Relaxed surfaces of Nb3B2 (P4/mbm)

Miller indices refer to the conventional cell with roughly a = 6.2 Å, c = 3.3 Å. A slab's termination, or an adsorbate's site, needn't be the most stable one. Unless it was free, the lattice is the bulk crystal's, which may come from another functional.

A (100) slab with Nb2 beyond the crystal's formula (8 B and 14 Nb atoms), relaxed in r2SCAN:
22
Lattice="3.2963 0 0 0 6.2058 0 0 0 28.0798" pbc="T T F"
Nb 1.648 1.754 7.591
Nb 1.648 5.279 8.356
B 0 0.673 8.862
Nb 0 3.102 9.282
B 0 5.554 10.06
Nb 1.648 1.117 10.572
Nb 1.648 4.2 11.342
B 0 2.466 11.839
Nb 0 6.205 12.513
B 0 3.765 13.118
Nb 1.648 2.007 13.609
Nb 1.648 5.11 14.471
B 0 0.663 14.962
Nb 0 3.102 15.567
B 0 5.569 16.241
Nb 1.648 1.097 16.738
Nb 1.648 4.22 17.508
B 0 2.451 18.02
Nb 0 6.205 18.798
B 0 3.776 19.217
Nb 1.648 2.176 19.723
Nb 1.648 4.857 20.488

A (100) slab with Nb6 beyond the crystal's formula (12 B and 24 Nb atoms), relaxed in r2SCAN:
36
Lattice="3.2963 0 0 0 12.4117 0 0 0 27.1917" pbc="T T F"
Nb 0 0.078 7.564
Nb 1.648 1.88 8.566
Nb 1.648 8.068 8.728
Nb 1.648 11.352 9.405
Nb 1.648 5.278 9.463
B 0 0.645 9.852
B 0 6.881 9.951
Nb 0 3.142 10.392
Nb 0 9.272 10.467
B 0 5.549 11.149
B 0 11.756 11.157
Nb 1.648 1.114 11.581
Nb 1.648 7.318 11.689
Nb 1.648 4.203 12.443
Nb 1.648 10.408 12.504
B 0 2.447 12.914
B 0 8.662 12.99
Nb 0 0 13.596
Nb 0 6.206 13.596
B 0 3.75 14.202
B 0 9.965 14.278
Nb 1.648 2.003 14.688
Nb 1.648 8.209 14.749
Nb 1.648 5.093 15.502
Nb 1.648 11.297 15.61
B 0 0.656 16.035
B 0 6.863 16.043
Nb 0 3.139 16.725
Nb 0 9.269 16.799
B 0 5.531 17.24
B 0 11.766 17.34
Nb 1.648 7.134 17.729
Nb 1.648 1.06 17.786
Nb 1.648 4.344 18.464
Nb 1.648 10.532 18.625
Nb 0 12.333 19.628

A (100) slab with Nb3 beyond the crystal's formula (8 B and 15 Nb atoms), relaxed in r2SCAN:
23
Lattice="3.2963 0 0 0 6.2058 0 0 0 29.4066" pbc="T T F"
Nb 1.648 5.179 7.676
Nb 0 3.191 8.354
B 0 5.442 9.297
Nb 1.648 1.101 9.62
Nb 1.648 4.174 10.529
B 0 2.439 10.911
Nb 0 0.016 11.604
B 0 3.756 12.252
Nb 1.648 2.006 12.704
Nb 1.648 5.098 13.605
B 0 0.654 14.054
Nb 0 3.103 14.703
B 0 5.552 15.352
Nb 1.648 1.108 15.801
Nb 1.648 4.199 16.703
B 0 2.45 17.155
Nb 0 6.19 17.802
B 0 3.767 18.495
Nb 1.648 2.032 18.878
Nb 1.648 5.105 19.787
B 0 0.763 20.11
Nb 0 3.015 21.052
Nb 1.648 1.027 21.731

A (100) slab with Nb6 beyond the crystal's formula (6 B and 15 Nb atoms), relaxed in r2SCAN:
21
Lattice="3.2963 0 0 0 6.2058 0 0 0 29.4066" pbc="T T F"
Nb 0 2.986 8.427
Nb 0 5.413 8.444
Nb 1.648 1.227 9.691
Nb 1.648 4.164 10.534
B 0 2.451 10.948
Nb 0 0.016 11.568
B 0 3.762 12.254
Nb 1.648 1.981 12.744
Nb 1.648 5.107 13.595
B 0 0.653 14.055
Nb 0 3.103 14.703
B 0 5.553 15.352
Nb 1.648 1.099 15.812
Nb 1.648 4.225 16.662
B 0 2.444 17.153
Nb 0 6.19 17.839
B 0 3.755 18.459
Nb 1.648 2.042 18.873
Nb 1.648 4.979 19.715
Nb 0 0.793 20.963
Nb 0 3.22 20.98

A (100) slab with Nb5 beyond the crystal's formula (14 B and 26 Nb atoms), relaxed in r2SCAN:
40
Lattice="3.2963 0 0 0 12.4117 0 0 0 28.0798" pbc="T T F"
Nb 1.648 7.647 7.609
Nb 1.648 10.264 8.372
Nb 1.648 3.99 8.517
B 0 8.641 8.914
Nb 0 0.025 9.299
Nb 0 6.188 9.278
B 0 3.83 10.124
B 0 10 10.076
Nb 1.648 1.999 10.518
Nb 1.648 8.192 10.589
Nb 1.648 5.143 11.377
Nb 1.648 11.301 11.353
B 0 0.636 11.778
B 0 6.863 11.858
Nb 0 3.088 12.473
Nb 0 9.323 12.543
B 0 5.543 13.13
B 0 11.752 13.123
Nb 1.648 1.089 13.565
Nb 1.648 7.308 13.628
Nb 1.648 4.197 14.453
Nb 1.648 10.403 14.514
B 0 2.437 14.921
B 0 8.65 14.988
Nb 0 6.213 15.566
Nb 0 12.402 15.58
B 0 3.751 16.212
B 0 9.948 16.314
Nb 1.648 2.031 16.677
Nb 1.648 8.202 16.755
Nb 1.648 5.08 17.494
Nb 1.648 11.311 17.557
B 0 0.724 17.936
B 0 6.896 18.023
Nb 0 3.075 18.787
Nb 0 9.344 18.798
B 0 5.53 19.177
Nb 1.648 0.884 19.547
Nb 1.648 7.149 19.723
Nb 1.648 4.517 20.471

A (100) slab with Nb5 beyond the crystal's formula (8 B and 17 Nb atoms), relaxed in r2SCAN:
25
Lattice="3.2963 0 0 0 6.2058 0 0 0 31.1827" pbc="T T F"
Nb 0 0.805 8.045
Nb 1.648 5.067 8.379
Nb 0 3.081 9.345
B 0 5.517 10.051
Nb 1.648 1.091 10.536
Nb 1.648 4.2 11.398
B 0 2.457 11.817
Nb 0 0 12.486
B 0 3.756 13.136
Nb 1.648 2.001 13.604
Nb 1.648 5.1 14.487
B 0 0.651 14.941
Nb 0 3.103 15.591
B 0 5.555 16.241
Nb 1.648 1.105 16.695
Nb 1.648 4.205 17.579
B 0 2.45 18.047
Nb 0 0 18.697
B 0 3.749 19.366
Nb 1.648 2.006 19.784
Nb 1.648 5.114 20.647
B 0 0.689 21.132
Nb 0 3.125 21.838
Nb 1.648 1.139 22.803
Nb 0 5.401 23.137

A (100) slab with Nb10 beyond the crystal's formula (12 B and 28 Nb atoms), relaxed in r2SCAN:
40
Lattice="3.2963 0 0 0 12.4117 0 0 0 29.4066" pbc="T T F"
Nb 0 10.107 8.438
Nb 0 0.127 8.461
Nb 0 6.274 8.644
Nb 1.648 1.861 9.695
Nb 1.648 8.086 9.693
Nb 1.648 5.173 10.547
Nb 1.648 11.351 10.534
B 0 0.646 10.932
B 0 6.857 10.979
Nb 0 3.088 11.536
Nb 0 9.297 11.58
B 0 5.544 12.27
B 0 11.755 12.257
Nb 1.648 1.126 12.715
Nb 1.648 7.328 12.741
Nb 1.648 4.195 13.588
Nb 1.648 10.416 13.6
B 0 2.441 14.039
B 0 8.666 14.065
Nb 0 0 14.703
Nb 0 6.206 14.703
B 0 3.746 15.341
B 0 9.971 15.368
Nb 1.648 1.995 15.806
Nb 1.648 8.216 15.818
Nb 1.648 5.083 16.665
Nb 1.648 11.286 16.692
B 0 0.656 17.15
B 0 6.868 17.137
Nb 0 3.114 17.826
Nb 0 9.324 17.871
B 0 5.555 18.427
B 0 11.766 18.474
Nb 1.648 1.061 18.873
Nb 1.648 7.238 18.86
Nb 1.648 4.325 19.713
Nb 1.648 10.551 19.712
Nb 0 6.138 20.762
Nb 0 12.285 20.945
Nb 0 2.304 20.968

A (100) slab with Nb4 beyond the crystal's formula (8 B and 16 Nb atoms), relaxed in r2SCAN:
24
Lattice="3.2963 0 0 0 6.2058 0 0 0 30.2946" pbc="T T F"
Nb 0 3.054 7.575
Nb 1.648 1.233 8.576
Nb 1.648 4.137 9.452
B 0 2.453 9.867
Nb 0 0.012 10.435
B 0 3.757 11.176
Nb 1.648 1.985 11.61
Nb 1.648 5.107 12.484
B 0 0.65 12.933
Nb 0 3.102 13.61
B 0 5.549 14.237
Nb 1.648 1.11 14.698
Nb 1.648 4.213 15.597
B 0 2.446 16.058
Nb 0 6.205 16.685
B 0 3.753 17.362
Nb 1.648 2.004 17.811
Nb 1.648 5.088 18.685
B 0 0.654 19.118
Nb 0 3.115 19.86
B 0 5.556 20.427
Nb 1.648 1.034 20.843
Nb 1.648 4.336 21.719
Nb 0 6.157 22.72

A (211) slab (20 B and 30 Nb atoms), relaxed in r2SCAN with the first 17 atoms held:
50
Lattice="7.027 0 0 -3.0926 8.5095 0 0 0 24.7242" pbc="T T F"
Nb 2.388 5.975 10.965
B 4.512 1.454 11.636
Nb 4.139 3.88 11.648
B -1.321 7.658 11.803
Nb -0.352 2.717 12.027
Nb 3.377 8.419 11.952
Nb -0.147 5.523 12.102
B 4.551 6.285 12.25
Nb 2.183 1.554 12.405
B 1.811 3.98 12.417
Nb 0.842 7.967 13.088
B 2.966 3.446 13.759
Nb 2.593 5.872 13.771
B 0.225 1.14 13.926
Nb 4.924 1.902 14.075
Nb 5.128 4.708 14.15
Nb -1.694 7.515 14.225
B 4.601 6.083 7.531
Nb -3.001 8.345 7.522
B 1.729 3.63 7.706
Nb -0.347 7.274 7.727
Nb -0.497 4.463 7.84
Nb 2.983 1.569 7.98
B 0.702 2.307 8.051
Nb 2.161 6.019 8.207
B 1.808 8.447 8.245
Nb 3.898 4.006 8.754
Nb 5.677 1.901 9.466
B 2.969 7.952 9.542
B 0.228 5.684 9.678
Nb 1.199 0.707 9.871
Nb -2.099 6.43 9.861
Nb 1.414 3.523 10.056
B -0.94 4.298 10.116
B 3.357 1.994 10.292
Nb 0.642 8.059 10.29
B 2.998 8.25 14.388
Nb 0.639 3.529 14.546
B 0.255 5.986 14.523
Nb 2.405 1.463 15.379
B 1.401 5.429 15.877
Nb 1.043 7.879 15.886
Nb 3.386 3.917 16.059
Nb -0.184 0.946 16.246
B 5.732 3.128 16.151
B 4.621 1.778 16.386
Nb 3.579 6.683 16.369
Nb -0.882 5.574 16.536
B -1.369 7.921 16.558
Nb 0.897 3.569 17.231

A (110) slab (12 B and 18 Nb atoms), relaxed in r2SCAN with the first 10 atoms held:
30
Lattice="3.2963 0 0 0 8.7764 0 0 0 27.3031" pbc="T T F"
Nb 1.648 2.194 11.778
Nb 0 0 12.406
Nb 0 4.388 12.406
Nb 1.648 6.582 13.034
B 0 2.194 13.676
Nb 1.648 0.628 14.6
Nb 1.648 3.76 14.6
B 0 5.658 14.6
B 0 7.507 14.6
B 0 2.194 15.525
Nb 1.648 6.582 7.585
Nb 0 4.438 7.954
Nb 0 8.726 7.954
Nb 1.648 2.194 8.741
B 0 6.582 9.302
B 0 1.251 10.185
B 0 3.137 10.185
Nb 1.648 5.016 10.218
Nb 1.648 8.149 10.218
B 0 6.582 11.154
Nb 1.648 6.582 16.162
Nb 0 4.401 16.8
Nb 0 8.763 16.8
Nb 1.648 2.194 17.47
B 0 6.582 17.936
B 0 1.319 18.809
B 0 3.07 18.809
Nb 1.648 5.075 18.999
Nb 1.648 8.089 18.999
B 0 6.582 19.669

A (311) slab (28 B and 42 Nb atoms), relaxed in r2SCAN:
70
Lattice="7.027 0 0 2.3881 10.7138 0 0 0 26.1011" pbc="T T F"
Nb 7.124 0.444 7.53
Nb 3.007 2.177 7.67
B 0.758 2.642 7.676
Nb 5.107 10.16 7.933
Nb 3.848 4.744 8.003
B 3.046 8.905 7.994
B 4.891 0.671 8.212
B 7.185 6.583 8.631
Nb 4.974 7.417 8.581
Nb 7.614 9.004 8.651
Nb 5.659 2.803 9.022
B 6.074 5.326 9.095
Nb 1.363 4.487 9.192
Nb 2.359 7.1 9.526
B 6.055 0.418 9.588
Nb 1.211 1.725 9.741
B 3.358 3.093 9.803
B 5.696 8.951 10.181
Nb 3.364 9.717 10.208
Nb 3.734 0.682 10.32
Nb 4.14 5.214 10.696
Nb 6.872 6.89 10.95
B 4.521 7.672 10.866
B 4.536 2.832 11.207
Nb 6.683 4.131 11.321
Nb 7.86 9.463 11.377
B 1.806 5.465 11.462
B 1.772 0.58 11.878
Nb 6.462 1.369 11.861
Nb 2.207 3.081 11.958
Nb 2.582 7.571 12.451
Nb 5.323 9.26 12.596
B 2.99 10.032 12.597
B 2.961 5.205 12.88
Nb 3.934 1.151 13.051
Nb 5.128 6.508 13.051
B 7.296 7.811 13.221
B 7.267 2.984 13.505
Nb 4.934 3.756 13.505
Nb 7.675 5.445 13.65
Nb 8.05 9.935 14.143
Nb 1.407 0.934 14.24
B 6.097 1.723 14.223
B 8.451 7.552 14.639
Nb 2.397 3.554 14.724
Nb 3.574 8.886 14.78
B 5.72 10.184 14.894
B 5.736 5.345 15.235
Nb 3.385 6.127 15.152
Nb 6.117 7.803 15.405
Nb 4.135 1.621 15.781
Nb 6.893 3.299 15.893
B 4.561 4.065 15.92
B 6.899 9.923 16.299
Nb 6.658 0.578 16.36
B 1.814 1.885 16.513
Nb 7.898 5.916 16.575
Nb 8.894 8.529 16.909
B 4.183 7.69 17.006
Nb 4.598 10.214 17.079
Nb 2.643 4.012 17.45
Nb 5.283 5.599 17.52
B 3.072 6.433 17.471
B 2.978 1.632 17.889
B 7.211 4.111 18.107
Nb 6.409 8.272 18.098
Nb 5.15 2.857 18.168
Nb 4.862 0.126 18.431
B 2.472 10.375 18.425
Nb 0.744 1.858 18.571
